Relaxed structures from a DFT study of interstitial H in amorphous In-Ga-Zn oxide (In:Ga:Zn = 2:1:3)

They can include metastable forms and reference structures, such as a clean host or a free molecule. Learned potentials proposed many of the starting structures, and made any amorphous part.

A periodic cell (Ga12HIn24O90Zn36, charge +1), relaxed in r2SCAN:
163
Lattice="12.759 0 0 0 12.759 0 0 0 12.759" pbc="T T T"
O 9.975 3.636 0.001
Zn 4.584 3.398 0.139
O 7.267 4.661 0.175
O 3.185 2.008 0.321
Zn 9.244 0.25 0.424
O 5.641 0.516 0.495
Zn 10.566 5.537 0.5
O 3.355 4.857 0.587
Ga 12.062 9.232 0.648
Zn 1.284 11.604 0.585
Zn 11.528 2.674 0.73
Ga 8.35 3.34 0.788
Zn 6.493 11.489 0.942
O 10.869 10.63 0.95
In 1.268 5.004 1.065
O 0.947 9.795 1.115
O 6.018 7.073 1.247
O 5.32 9.947 1.296
Zn 1.487 1.983 1.412
Zn 2.263 8.488 1.373
O 12.033 4.594 1.499
O 11.431 7.733 1.455
Zn 6.317 5.248 1.778
Zn 9.484 7.937 1.77
O 1.159 0.185 1.947
O 9.244 6.019 1.863
O 5.379 3.385 1.974
H 3.458 1.17 2.054
O 1.588 6.778 2.187
O 9.094 12.503 2.272
In 6.091 1.376 2.371
O 8.115 2.495 2.442
Zn 5.667 8.43 2.54
Zn 4.306 10.811 2.635
Ga 10.082 11.002 2.588
O 11.495 2.01 2.676
O 1.693 3.543 2.66
O 5.904 11.99 2.889
O 3.766 1.27 2.977
Zn 12.488 7.352 2.98
O 3.497 8.57 2.991
O 9.209 9.434 2.968
Zn 9.708 1.375 3.06
In 3.71 3.594 3.202
Zn 12.609 0.45 3.34
Ga 2.932 6.843 3.439
In 11.774 4.038 3.515
Ga 8.872 5.69 3.577
O 7.135 5.007 3.657
O 2.858 11.162 3.721
O 4.19 5.588 3.781
O 11.29 11.656 3.902
O 0.229 8.959 3.975
Ga 2.816 0.164 4.21
O 12.287 5.939 4.207
O 6.454 8.183 4.278
O 6.374 1.484 4.447
O 9.722 4.271 4.498
Zn 5.976 6.3 4.491
In 7.894 3.022 4.636
In 2.143 9.432 4.738
O 1.257 0.919 4.806
O 9.258 6.989 4.788
In 8.471 8.922 4.889
Ga 11.977 10.12 4.934
In 6.16 12.087 4.943
O 9.419 1.436 5.024
O 2.304 7.179 5.146
O 8.04 11.127 5.181
O 3.601 3.121 5.277
O 12.366 3.284 5.311
O 4.071 0.096 5.61
In 1.573 3.038 5.704
In 9.836 12.141 5.659
O 10.397 9.896 5.827
O 0.586 10.912 5.868
Zn 10.93 2.241 6.034
In 0.467 6.39 5.97
Zn 3.523 5.812 6.11
Zn 9.956 5.759 6.096
In 5.213 1.959 6.212
O 5.527 10.312 6.222
O 6.756 3.385 6.336
O 5.335 6.362 6.365
Zn 0.647 0.035 6.538
Zn 5.755 8.352 6.529
O 11.467 0.373 6.632
O 2.778 9.546 6.703
O 1.923 5.01 6.847
O 7.77 8.642 6.924
O 6.389 0.019 7.033
O 12.712 8.243 6.984
In 3.837 11.261 7.094
Zn 6.667 5.071 7.182
O 11.524 5.783 7.154
In 7.406 10.806 7.27
O 0.999 2.126 7.484
O 8.557 5.554 7.555
In 0.956 9.931 7.766
Zn 10.403 9.881 7.846
O 9.337 11.596 7.757
O 10.675 2.818 7.891
O 2.051 12.222 7.988
O 4.534 1.836 8.216
Ga 11.75 7.247 8.233
Zn 8.272 7.399 8.376
Zn 9.373 4.067 8.476
Ga 12.361 2.775 8.634
O 5.35 8.174 8.577
In 10.893 0.073 8.657
In 2.505 1.461 8.731
O 11.928 10.854 8.692
Zn 5.598 0.223 8.792
O 10.196 8.12 8.751
Zn 1.824 5.026 8.937
O 5.804 4.961 8.95
O 7.225 10.308 9.246
O 4.372 11.133 9.168
Ga 4.926 6.588 9.358
Zn 4.702 3.386 9.498
O 0.244 6.882 9.482
O 12.393 1.199 9.609
O 0.188 4.159 9.584
Ga 5.528 9.721 9.61
O 3.127 6.313 9.693
O 1.688 9.632 9.713
O 2.777 3.378 9.791
O 9.428 0.683 10.013
O 8.689 3.559 10.172
O 7.968 6.936 10.337
In 2.323 11.477 10.338
O 6.462 0.107 10.397
In 8.222 11.747 10.377
O 2.83 0.718 10.639
O 9.843 10.289 10.732
Zn 11.83 10.625 10.662
In 7.121 4.833 10.824
Zn 12.332 5.47 10.786
In 1.152 8.037 10.942
In 9.926 7.951 10.91
Ga 9.485 2.184 11.197
O 5.586 3.205 11.228
O 5.425 6.329 11.194
Zn 2.141 2.574 11.433
O 5.669 9.283 11.365
Zn 12.488 0.838 11.52
O 10.732 6.152 11.472
O 0.424 11.787 11.506
O 12.034 8.86 11.569
Zn 6.394 1.479 11.65
In 3.391 6.193 11.82
O 1.161 6.022 11.948
In 6.793 7.693 12.145
O 10.737 1.16 12.328
O 2.886 8.206 12.278
Zn 3.886 0.339 12.384
O 3.117 11.325 12.377
O 8.113 1.796 12.47
O 0.512 2.462 12.492
Zn 4.173 9.71 12.456
O 8.018 11.59 12.546
Zn 9.307 10.199 12.632
O 8.738 8.353 12.709

A periodic cell (Ga12HIn24O90Zn36, charge +1), relaxed in HSE06:
163
Lattice="12.759 0 0 0 12.759 0 0 0 12.759" pbc="T T T"
O 9.975 3.631 0.04
Zn 4.579 3.406 0.15
O 7.263 4.63 0.179
O 3.195 2.004 0.293
Zn 9.251 0.241 0.423
O 5.637 0.525 0.516
O 3.342 4.867 0.534
Zn 10.561 5.522 0.511
Zn 1.276 11.598 0.572
Zn 11.537 2.673 0.725
Ga 12.053 9.237 0.661
Ga 8.352 3.318 0.794
O 10.853 10.623 0.959
Zn 6.492 11.504 0.959
In 1.282 5.023 1.065
O 0.943 9.791 1.108
O 6.046 7.078 1.233
O 5.311 9.964 1.298
Zn 1.509 1.988 1.386
Zn 2.257 8.483 1.365
O 12.058 4.598 1.506
O 11.429 7.751 1.48
Zn 6.344 5.255 1.775
Zn 9.482 7.942 1.766
O 1.148 0.194 1.92
O 9.243 6.027 1.875
O 5.354 3.389 1.996
H 3.443 1.141 2.067
O 1.597 6.781 2.192
O 9.107 12.506 2.269
In 6.063 1.383 2.387
O 8.093 2.485 2.448
Zn 5.681 8.433 2.519
O 1.724 3.551 2.624
Ga 10.073 11.001 2.596
O 11.486 2.018 2.673
Zn 4.309 10.813 2.659
O 5.896 11.999 2.914
O 3.755 1.257 2.98
Zn 12.495 7.355 2.993
O 3.495 8.579 2.986
O 9.196 9.438 2.973
Zn 9.703 1.377 3.068
In 3.705 3.597 3.226
Zn 12.623 0.468 3.329
Ga 2.928 6.865 3.448
In 11.774 4.042 3.509
Ga 8.868 5.691 3.582
O 7.133 5.015 3.658
O 2.858 11.168 3.745
O 4.157 5.591 3.822
O 11.279 11.657 3.907
O 0.227 8.972 3.983
Ga 2.831 0.167 4.24
O 12.306 5.929 4.213
O 6.462 8.183 4.263
O 6.367 1.485 4.45
O 9.716 4.268 4.488
Zn 5.973 6.307 4.497
In 7.89 3.018 4.63
In 2.126 9.449 4.739
O 1.265 0.91 4.815
O 9.248 6.988 4.792
In 8.468 8.92 4.886
Ga 11.97 10.131 4.934
O 9.411 1.435 5.027
In 6.175 12.092 4.955
O 2.29 7.207 5.146
O 8.045 11.13 5.182
O 3.583 3.077 5.273
O 12.38 3.256 5.278
O 4.087 0.086 5.628
In 1.568 3.037 5.724
In 9.833 12.144 5.659
O 10.394 9.891 5.82
O 0.569 10.907 5.883
Zn 10.929 2.244 6.035
In 0.468 6.401 5.97
Zn 3.519 5.845 6.088
Zn 9.952 5.761 6.1
In 5.218 1.953 6.21
O 5.536 10.319 6.233
O 6.745 3.384 6.312
O 5.343 6.363 6.373
Zn 0.637 0.031 6.54
Zn 5.774 8.354 6.545
O 11.453 0.375 6.639
O 2.764 9.565 6.692
O 1.923 5.016 6.821
O 7.783 8.65 6.925
O 6.413 0.02 7.027
O 12.725 8.243 6.997
O 11.531 5.81 7.141
In 3.84 11.25 7.095
Zn 6.667 5.055 7.189
In 7.416 10.808 7.263
O 1.009 2.133 7.5
O 8.559 5.544 7.559
O 9.341 11.592 7.735
In 0.955 9.93 7.767
Zn 10.405 9.876 7.837
O 10.689 2.856 7.877
O 2.061 12.228 7.979
O 4.549 1.83 8.206
Ga 11.761 7.253 8.24
Zn 8.293 7.388 8.377
Zn 9.371 4.063 8.499
Ga 12.361 2.777 8.639
O 5.359 8.166 8.588
In 10.879 0.057 8.651
In 2.531 1.451 8.71
O 11.922 10.855 8.69
Zn 5.62 0.216 8.785
O 10.204 8.114 8.765
Zn 1.844 4.998 8.921
O 5.823 4.953 8.964
O 7.214 10.337 9.234
O 4.373 11.126 9.152
Ga 4.946 6.577 9.363
Zn 4.711 3.375 9.507
O 0.24 6.911 9.501
O 12.345 1.203 9.6
O 0.189 4.172 9.568
Ga 5.531 9.722 9.602
O 3.151 6.284 9.677
O 1.671 9.646 9.714
O 2.784 3.354 9.769
O 9.412 0.658 10.002
O 8.691 3.553 10.194
O 7.969 6.919 10.35
In 2.305 11.482 10.335
O 6.46 0.109 10.403
In 8.207 11.74 10.394
O 2.818 0.708 10.614
O 9.828 10.282 10.729
Zn 11.819 10.615 10.658
In 7.116 4.818 10.842
Zn 12.354 5.484 10.79
In 9.924 7.931 10.918
In 1.135 8.062 10.956
Ga 9.473 2.155 11.186
O 5.589 3.199 11.235
O 5.426 6.327 11.197
Zn 2.143 2.559 11.417
O 5.673 9.275 11.354
Zn 12.478 0.841 11.506
O 10.744 6.154 11.484
O 0.414 11.789 11.495
O 12.027 8.866 11.585
Zn 6.399 1.473 11.664
In 3.382 6.212 11.793
O 1.163 6.053 11.958
In 6.795 7.693 12.13
O 10.725 1.165 12.307
O 2.883 8.214 12.265
Zn 3.886 0.332 12.375
Zn 4.183 9.716 12.446
O 3.114 11.325 12.353
O 8.121 1.786 12.471
O 0.511 2.452 12.476
Zn 9.304 10.189 12.624
O 8.018 11.583 12.552
O 8.735 8.346 12.697

A periodic cell (Ga12HIn24O90Zn36, charge +1), relaxed in r2SCAN:
163
Lattice="12.759 0 0 0 12.759 0 0 0 12.759" pbc="T T T"
O 9.997 3.589 0.016
O 3.183 2.087 0.214
Zn 4.622 3.453 0.161
O 7.28 4.658 0.192
Zn 9.221 0.249 0.453
O 5.612 0.511 0.497
Zn 10.594 5.484 0.507
O 3.389 4.896 0.61
Ga 12.079 9.213 0.617
Zn 1.256 11.605 0.552
Zn 11.562 2.595 0.79
Ga 8.355 3.328 0.819
O 10.883 10.606 0.933
Zn 6.486 11.512 0.982
In 1.321 4.985 1.112
O 0.942 9.811 1.128
O 6.031 7.092 1.262
O 5.303 9.967 1.312
O 11.46 7.712 1.431
Zn 2.256 8.499 1.375
O 12.084 4.52 1.474
O 0.907 0.325 1.693
Zn 2.055 1.819 1.776
Zn 6.327 5.266 1.795
Zn 9.518 7.911 1.771
O 9.301 5.99 1.887
O 5.377 3.418 1.999
O 1.613 6.789 2.196
O 9.102 12.468 2.287
In 5.793 1.352 2.417
O 8.135 2.517 2.467
Zn 5.693 8.461 2.546
Zn 4.246 10.812 2.641
Ga 10.116 10.983 2.579
O 11.454 2.023 2.715
O 1.76 3.577 2.723
O 5.836 11.987 2.929
O 3.65 1.394 3.027
Zn 12.508 7.357 2.967
O 3.475 8.624 3.018
O 9.248 9.411 2.969
Zn 9.668 1.363 3.064
Zn 12.617 0.484 3.302
In 3.771 3.629 3.328
In 11.758 4.04 3.517
Ga 2.949 6.873 3.459
Ga 8.884 5.689 3.597
O 7.14 5.034 3.667
O 2.811 11.245 3.723
O 4.24 5.645 3.758
O 11.313 11.654 3.89
O 0.238 8.947 3.986
O 12.288 5.941 4.189
Ga 2.896 0.244 4.267
O 6.462 8.21 4.286
O 6.332 1.499 4.451
O 9.723 4.273 4.53
Zn 5.99 6.331 4.513
In 7.874 3.022 4.599
In 2.145 9.473 4.726
O 1.262 0.938 4.793
O 9.259 6.986 4.814
In 8.481 8.922 4.889
Ga 11.98 10.123 4.919
O 9.393 1.427 5.033
In 6.177 12.103 4.97
O 2.316 7.167 5.164
O 8.042 11.119 5.179
O 12.356 3.293 5.316
O 3.62 3.254 5.425
In 9.836 12.141 5.64
O 4.093 0.12 5.692
In 1.56 3.072 5.715
O 10.4 9.892 5.812
O 0.582 10.912 5.864
Zn 10.907 2.248 6.019
In 0.462 6.408 5.955
Zn 9.951 5.733 6.114
Zn 3.512 5.781 6.153
O 5.533 10.321 6.246
In 5.241 1.985 6.251
O 6.787 3.399 6.337
O 5.326 6.369 6.382
Zn 0.637 0.04 6.506
Zn 5.752 8.359 6.548
O 11.46 0.379 6.618
O 2.778 9.549 6.691
O 1.875 5.038 6.899
O 7.775 8.642 6.935
O 12.703 8.241 6.997
O 6.442 0.028 7.051
In 3.838 11.252 7.115
Zn 6.667 5.083 7.184
O 11.533 5.77 7.154
In 7.418 10.802 7.281
O 0.988 2.147 7.491
O 8.556 5.555 7.575
O 9.348 11.58 7.747
In 0.954 9.934 7.753
Zn 10.411 9.856 7.82
O 10.668 2.835 7.878
O 2.044 12.222 7.978
O 4.564 1.832 8.243
Ga 11.756 7.227 8.237
Zn 8.276 7.397 8.382
Zn 9.353 4.055 8.489
In 10.877 0.054 8.636
Ga 12.343 2.768 8.63
O 5.345 8.182 8.592
In 2.522 1.46 8.691
O 11.922 10.835 8.674
Zn 5.629 0.222 8.801
O 10.212 8.107 8.762
O 5.804 4.977 8.956
Zn 1.765 5.051 8.973
O 4.377 11.138 9.181
O 7.23 10.317 9.261
Ga 4.918 6.596 9.373
Zn 4.707 3.404 9.495
O 0.285 6.817 9.456
O 12.37 1.173 9.578
Ga 5.534 9.726 9.624
O 2.774 3.405 9.718
O 0.135 4.076 9.737
O 3.115 6.343 9.727
O 1.709 9.621 9.687
O 9.456 0.668 10.052
O 8.686 3.55 10.189
O 7.961 6.947 10.344
In 2.331 11.475 10.317
O 6.473 0.118 10.417
In 8.222 11.747 10.407
O 2.84 0.717 10.605
Zn 11.82 10.575 10.629
In 7.128 4.837 10.841
Zn 12.32 5.535 10.827
O 9.836 10.267 10.752
In 1.198 8.019 10.905
In 9.904 7.951 10.919
Ga 9.492 2.186 11.23
O 5.587 3.217 11.232
O 5.432 6.334 11.206
H 0.065 3.167 11.325
Zn 2.249 2.561 11.374
O 5.667 9.294 11.38
Zn 12.411 0.728 11.469
O 10.692 6.146 11.485
O 12.066 8.823 11.54
O 0.422 11.74 11.454
Zn 6.39 1.49 11.674
In 3.405 6.217 11.846
O 1.167 6.019 11.974
O 0.389 2.626 12.085
In 6.791 7.704 12.158
O 2.891 8.229 12.286
Zn 3.865 0.351 12.402
O 10.756 1.134 12.375
O 3.096 11.341 12.373
O 8.117 1.787 12.486
Zn 4.173 9.739 12.465
O 8.006 11.58 12.572
O 8.736 8.344 12.73
Zn 9.295 10.191 12.656

A periodic cell (Ga12HIn24O90Zn36, charge +1), relaxed in HSE06:
163
Lattice="12.759 0 0 0 12.759 0 0 0 12.759" pbc="T T T"
O 10.007 3.592 0.012
O 3.195 2.072 0.194
Zn 4.614 3.455 0.172
O 7.287 4.635 0.192
Zn 9.225 0.243 0.456
O 5.608 0.512 0.512
Zn 10.594 5.483 0.513
Zn 1.249 11.601 0.54
O 3.378 4.906 0.564
Ga 12.066 9.22 0.633
Zn 11.566 2.605 0.783
Ga 8.377 3.325 0.823
O 10.864 10.6 0.946
Zn 6.48 11.516 0.996
In 1.331 5.003 1.11
O 0.937 9.807 1.119
O 6.055 7.088 1.244
O 5.296 9.97 1.312
Zn 2.247 8.493 1.368
O 12.101 4.529 1.482
O 11.455 7.729 1.456
O 0.919 0.32 1.693
Zn 2.067 1.817 1.758
Zn 6.362 5.263 1.79
Zn 9.51 7.916 1.768
O 9.3 5.995 1.896
O 5.355 3.408 2.022
O 1.617 6.79 2.201
O 9.112 12.479 2.29
In 5.719 1.331 2.432
O 8.187 2.562 2.482
Zn 5.726 8.458 2.52
Ga 10.1 10.985 2.59
O 11.465 2.034 2.709
O 1.787 3.584 2.68
Zn 4.242 10.78 2.671
O 3.627 1.382 3.037
Zn 12.508 7.36 2.983
O 3.465 8.631 3.015
O 9.226 9.418 2.972
O 5.813 11.977 2.951
Zn 9.68 1.37 3.073
Zn 12.63 0.497 3.297
In 3.759 3.631 3.343
In 11.761 4.044 3.516
Ga 2.937 6.895 3.47
Ga 8.884 5.689 3.602
O 7.137 5.048 3.666
O 2.805 11.237 3.749
O 4.191 5.643 3.825
O 11.294 11.654 3.899
O 0.227 8.965 3.991
O 12.311 5.931 4.196
Ga 2.892 0.235 4.286
O 6.473 8.21 4.27
O 6.332 1.49 4.433
O 9.725 4.279 4.53
Zn 5.983 6.338 4.517
In 7.871 3.017 4.582
In 2.119 9.486 4.734
O 1.263 0.926 4.808
O 9.254 6.989 4.812
In 8.48 8.92 4.89
Ga 11.965 10.133 4.923
O 9.392 1.429 5.038
In 6.187 12.101 4.975
O 2.292 7.205 5.165
O 8.045 11.123 5.181
O 12.373 3.272 5.291
O 3.6 3.19 5.41
In 9.83 12.149 5.643
O 4.105 0.103 5.696
In 1.557 3.067 5.738
O 10.391 9.889 5.809
O 0.559 10.905 5.882
Zn 10.908 2.254 6.024
In 0.46 6.414 5.96
Zn 9.95 5.731 6.112
Zn 3.507 5.834 6.129
In 5.245 1.969 6.235
O 6.768 3.395 6.297
O 5.541 10.325 6.258
O 5.337 6.375 6.39
Zn 0.625 0.034 6.512
O 11.445 0.381 6.63
Zn 5.773 8.36 6.569
O 2.762 9.57 6.686
O 1.883 5.047 6.872
O 7.789 8.652 6.938
O 6.457 0.03 7.038
O 12.712 8.242 7.008
O 11.538 5.796 7.147
In 3.84 11.244 7.113
Zn 6.666 5.06 7.186
In 7.425 10.806 7.274
O 1.002 2.157 7.512
O 8.556 5.544 7.574
O 9.348 11.582 7.729
In 0.949 9.931 7.756
Zn 10.409 9.855 7.815
O 10.685 2.875 7.87
O 2.054 12.23 7.97
O 4.579 1.827 8.226
Ga 11.766 7.235 8.244
Zn 8.298 7.383 8.379
Zn 9.352 4.054 8.511
In 10.861 0.043 8.634
Ga 12.345 2.769 8.637
O 5.354 8.175 8.605
In 2.55 1.452 8.671
O 11.914 10.837 8.675
Zn 5.652 0.221 8.793
O 10.219 8.102 8.775
Zn 1.789 5.026 8.961
O 5.824 4.968 8.966
O 4.374 11.131 9.168
O 7.215 10.354 9.25
Ga 4.939 6.584 9.376
Zn 4.721 3.39 9.5
O 0.286 6.845 9.47
O 12.325 1.177 9.57
Ga 5.536 9.729 9.616
O 2.788 3.38 9.703
O 0.146 4.081 9.733
O 3.141 6.312 9.712
O 1.687 9.632 9.69
O 9.446 0.649 10.054
O 8.681 3.541 10.204
In 2.316 11.477 10.311
O 6.474 0.129 10.421
O 7.965 6.931 10.353
In 8.209 11.746 10.424
O 2.83 0.705 10.579
Zn 11.81 10.567 10.628
O 9.82 10.257 10.749
Zn 12.339 5.547 10.824
In 7.123 4.823 10.854
In 9.897 7.938 10.925
In 1.176 8.043 10.923
Ga 9.487 2.171 11.232
O 5.592 3.213 11.24
O 5.434 6.33 11.207
H 0.077 3.166 11.312
Zn 2.25 2.54 11.36
O 5.672 9.283 11.367
O 0.414 11.747 11.445
Zn 12.401 0.733 11.456
O 10.711 6.159 11.494
O 12.059 8.832 11.559
Zn 6.404 1.49 11.69
In 3.396 6.232 11.821
O 1.171 6.046 11.981
O 0.393 2.624 12.068
In 6.792 7.699 12.14
O 2.885 8.232 12.273
O 3.095 11.337 12.345
Zn 3.872 0.34 12.38
O 10.751 1.14 12.366
O 8.128 1.786 12.499
Zn 4.181 9.739 12.454
Zn 9.29 10.184 12.649
O 8.004 11.576 12.578
O 8.729 8.339 12.72

A periodic cell (Ga12HIn24O90Zn36, charge -1), relaxed in r2SCAN:
163
Lattice="12.759 0 0 0 12.759 0 0 0 12.759" pbc="T T T"
O 3.242 2.082 0.12
Zn 4.602 3.46 0.205
O 7.221 4.66 0.216
Zn 9.242 0.279 0.413
O 3.377 4.926 0.519
Zn 10.536 5.522 0.497
Zn 1.256 11.607 0.503
O 5.607 0.544 0.561
Ga 12.049 9.227 0.617
Zn 11.571 2.676 0.685
Ga 8.333 3.345 0.808
O 10.866 10.629 0.918
In 1.288 4.968 1.009
O 0.942 9.795 1.043
Zn 6.5 11.574 1.014
O 6.043 7.083 1.26
Zn 2.253 8.491 1.335
O 5.318 9.996 1.292
O 11.416 7.744 1.441
Zn 1.818 1.901 1.46
O 12.017 4.612 1.459
O 1.113 0.172 1.83
Zn 6.181 5.232 1.837
Zn 9.472 7.928 1.762
O 9.225 6.02 1.87
O 5.277 3.437 2.085
O 1.592 6.782 2.133
O 9.089 12.484 2.246
In 5.753 1.404 2.498
O 8.154 2.542 2.463
O 1.704 3.556 2.53
Zn 5.661 8.455 2.524
O 11.488 1.996 2.62
Zn 4.261 10.81 2.631
Ga 10.085 10.995 2.558
Zn 12.511 7.326 2.931
O 3.484 8.608 2.949
O 9.19 9.438 2.942
O 5.835 12.014 2.945
Zn 9.702 1.374 3.001
O 3.681 1.434 3.122
Zn 12.641 0.462 3.261
Ga 2.949 6.845 3.376
In 3.626 3.584 3.512
In 11.779 4.022 3.464
O 4.277 5.651 3.526
Ga 8.856 5.698 3.589
O 7.137 4.995 3.764
O 2.899 11.202 3.806
O 0.225 8.962 3.903
O 11.292 11.625 3.869
O 12.334 5.918 4.158
Ga 2.905 0.237 4.263
O 6.453 8.193 4.27
O 6.465 1.482 4.536
O 9.747 4.292 4.482
Zn 5.902 6.304 4.476
In 7.974 3.014 4.619
In 2.123 9.45 4.707
O 1.217 0.8 4.778
O 9.298 6.999 4.783
In 8.481 8.911 4.873
Ga 11.969 10.092 4.886
O 9.452 1.38 4.971
In 6.149 12.076 4.98
O 2.306 7.223 5.072
O 8.027 11.116 5.181
O 12.301 3.258 5.269
In 1.546 2.979 5.513
O 4.754 3.619 5.62
In 9.845 12.114 5.612
O 4.138 0.123 5.707
O 10.394 9.87 5.791
In 0.465 6.341 5.938
O 0.578 10.841 5.855
Zn 10.938 2.184 6
H 3.924 3.774 6.096
Zn 9.909 5.704 6.119
O 5.541 10.333 6.26
Zn 3.458 6.297 6.417
O 5.337 6.45 6.37
In 5.663 1.887 6.491
Zn 5.824 8.387 6.511
Zn 0.633 12.745 6.504
O 11.47 0.316 6.607
O 7.385 3.215 6.697
O 2.778 9.496 6.692
O 7.807 8.656 6.93
O 1.977 5.319 7.035
O 12.691 8.211 6.953
Zn 6.59 5.006 7.073
O 11.521 5.751 7.114
In 3.796 11.244 7.07
O 6.46 12.755 7.17
In 7.445 10.793 7.291
O 0.939 2.202 7.425
O 8.472 5.561 7.496
In 0.932 9.881 7.749
O 9.362 11.574 7.721
O 10.577 2.727 7.848
Zn 10.419 9.86 7.813
O 2.028 12.232 7.944
Zn 8.905 3.678 8.158
Ga 11.738 7.201 8.2
O 4.576 1.805 8.3
Zn 8.289 7.331 8.351
In 10.857 0.097 8.63
In 2.472 1.531 8.63
Ga 12.279 2.815 8.58
O 5.358 8.173 8.565
O 10.198 8.103 8.728
O 11.92 10.842 8.67
Zn 5.473 0.112 8.921
O 5.774 4.941 8.886
Zn 1.768 5.093 8.983
O 4.349 11.109 9.148
Ga 4.954 6.574 9.344
O 7.196 10.34 9.267
Zn 4.68 3.39 9.547
O 0.219 6.883 9.476
O 12.341 1.231 9.571
O 0.133 4.149 9.595
Ga 5.516 9.7 9.61
O 2.753 3.432 9.73
O 3.141 6.395 9.693
O 1.69 9.635 9.686
O 9.366 0.679 9.983
O 8.602 3.5 10.077
O 7.968 6.937 10.335
In 2.265 11.518 10.277
In 8.173 11.77 10.421
O 6.383 0.079 10.514
O 2.79 0.741 10.526
Zn 11.784 10.641 10.636
O 9.806 10.294 10.724
In 7.135 4.811 10.834
Zn 12.289 5.469 10.788
In 1.139 8.05 10.925
In 9.909 7.957 10.887
Ga 9.45 2.204 11.168
O 5.593 3.237 11.247
O 5.457 6.31 11.168
Zn 2.102 2.612 11.359
O 5.654 9.253 11.361
O 0.385 11.805 11.441
Zn 12.506 0.893 11.488
O 10.71 6.175 11.487
O 12.013 8.872 11.535
Zn 6.352 1.507 11.72
In 3.402 6.249 11.788
O 1.144 6.048 11.917
In 6.797 7.672 12.15
O 2.889 8.253 12.247
O 10.719 1.167 12.272
O 3.105 11.358 12.303
Zn 3.873 0.361 12.372
Zn 4.179 9.764 12.444
O 8.102 1.806 12.466
O 0.548 2.444 12.497
Zn 9.284 10.199 12.63
O 8.006 11.594 12.578
O 9.95 3.632 12.72
O 8.733 8.354 12.701

A periodic cell (Ga12HIn24O90Zn36, charge -1), relaxed in HSE06:
163
Lattice="12.759 0 0 0 12.759 0 0 0 12.759" pbc="T T T"
O 3.244 2.069 0.1
Zn 4.585 3.46 0.212
O 7.239 4.643 0.214
Zn 9.241 0.274 0.414
O 3.365 4.936 0.483
Zn 10.544 5.515 0.501
Zn 1.252 11.601 0.495
O 5.603 0.55 0.577
Ga 12.042 9.232 0.632
Zn 11.582 2.677 0.68
Ga 8.362 3.344 0.809
O 10.848 10.619 0.931
In 1.297 4.993 1.016
O 0.936 9.794 1.047
Zn 6.492 11.58 1.026
O 6.068 7.074 1.249
Zn 2.247 8.488 1.329
O 5.311 10.002 1.291
Zn 1.807 1.907 1.429
O 12.035 4.619 1.47
O 11.418 7.761 1.47
O 1.11 0.177 1.814
Zn 6.216 5.216 1.831
Zn 9.472 7.931 1.76
O 9.236 6.021 1.878
O 5.261 3.428 2.095
O 1.597 6.79 2.142
O 9.101 12.491 2.247
In 5.692 1.392 2.514
O 8.21 2.582 2.473
O 1.729 3.564 2.495
Zn 5.672 8.446 2.503
O 11.497 2.006 2.615
Ga 10.073 10.994 2.567
Zn 4.257 10.79 2.654
O 3.487 8.614 2.939
O 9.172 9.442 2.945
Zn 9.716 1.376 3.011
Zn 12.517 7.331 2.952
O 5.812 12.011 2.967
O 3.662 1.434 3.147
Zn 12.656 0.476 3.253
Ga 2.946 6.866 3.387
In 3.607 3.587 3.517
In 11.774 4.031 3.466
O 4.247 5.651 3.562
Ga 8.856 5.696 3.589
O 7.138 5.001 3.756
O 2.886 11.196 3.82
O 0.222 8.971 3.926
O 11.276 11.621 3.877
O 12.36 5.909 4.172
Ga 2.903 0.226 4.284
O 6.456 8.195 4.26
O 6.466 1.483 4.52
O 9.747 4.3 4.485
Zn 5.899 6.309 4.469
In 7.976 3.012 4.604
In 2.106 9.463 4.72
O 1.217 0.787 4.786
O 9.283 7.003 4.777
In 8.475 8.912 4.871
Ga 11.959 10.104 4.895
O 9.445 1.375 4.975
In 6.154 12.08 4.989
O 2.305 7.25 5.076
O 12.297 3.225 5.241
O 8.025 11.121 5.182
In 1.532 2.969 5.51
O 4.73 3.589 5.631
In 9.839 12.116 5.615
O 4.144 0.102 5.711
O 10.386 9.868 5.788
In 0.47 6.364 5.948
O 0.557 10.844 5.874
Zn 10.924 2.185 6.007
H 3.884 3.698 6.08
Zn 9.911 5.715 6.114
O 5.548 10.337 6.27
Zn 3.466 6.264 6.377
O 5.346 6.442 6.367
In 5.681 1.889 6.483
Zn 5.838 8.383 6.519
Zn 0.618 12.748 6.513
O 11.45 0.316 6.62
O 7.382 3.22 6.668
O 2.762 9.523 6.691
O 7.816 8.665 6.929
O 1.968 5.331 7.021
O 12.699 8.222 6.97
Zn 6.597 5.003 7.084
O 11.525 5.785 7.103
In 3.8 11.24 7.072
O 6.474 0.004 7.153
In 7.448 10.797 7.284
O 0.949 2.198 7.432
O 8.479 5.561 7.499
O 9.358 11.573 7.706
O 10.589 2.766 7.841
In 0.93 9.888 7.755
Zn 10.417 9.858 7.808
O 2.037 12.236 7.942
Zn 8.919 3.696 8.177
Ga 11.745 7.211 8.21
O 4.592 1.798 8.286
Zn 8.306 7.327 8.355
In 10.843 0.083 8.63
In 2.499 1.525 8.606
Ga 12.285 2.812 8.581
O 5.37 8.163 8.573
O 10.203 8.101 8.744
O 11.911 10.845 8.673
Zn 5.494 0.105 8.913
O 5.791 4.938 8.9
Zn 1.787 5.072 8.964
O 4.358 11.106 9.134
O 7.186 10.372 9.256
Ga 4.97 6.567 9.353
Zn 4.691 3.378 9.547
O 0.217 6.908 9.49
O 12.299 1.233 9.564
O 0.136 4.16 9.577
Ga 5.522 9.7 9.599
O 2.762 3.41 9.708
O 3.162 6.371 9.687
O 1.671 9.649 9.69
O 9.358 0.661 9.983
O 8.595 3.494 10.091
O 7.97 6.925 10.348
In 2.248 11.525 10.273
In 8.162 11.767 10.435
O 6.387 0.09 10.517
O 2.778 0.734 10.5
Zn 11.777 10.628 10.636
O 9.792 10.284 10.726
In 7.129 4.799 10.847
Zn 12.309 5.481 10.785
In 9.903 7.944 10.896
In 1.126 8.067 10.935
Ga 9.447 2.189 11.166
O 5.458 6.307 11.176
Zn 2.105 2.593 11.341
O 5.594 3.235 11.255
O 5.66 9.241 11.346
O 0.379 11.804 11.435
Zn 12.489 0.888 11.476
O 10.727 6.186 11.495
O 12.013 8.875 11.555
Zn 6.366 1.509 11.734
In 3.395 6.263 11.771
O 1.146 6.071 11.928
In 6.798 7.667 12.14
O 2.884 8.257 12.237
O 10.71 1.167 12.263
O 3.104 11.355 12.279
Zn 3.878 0.352 12.359
Zn 4.189 9.766 12.43
O 8.113 1.808 12.475
O 0.545 2.432 12.474
Zn 9.277 10.192 12.626
O 8.002 11.59 12.582
O 9.967 3.629 12.715
O 8.727 8.348 12.695
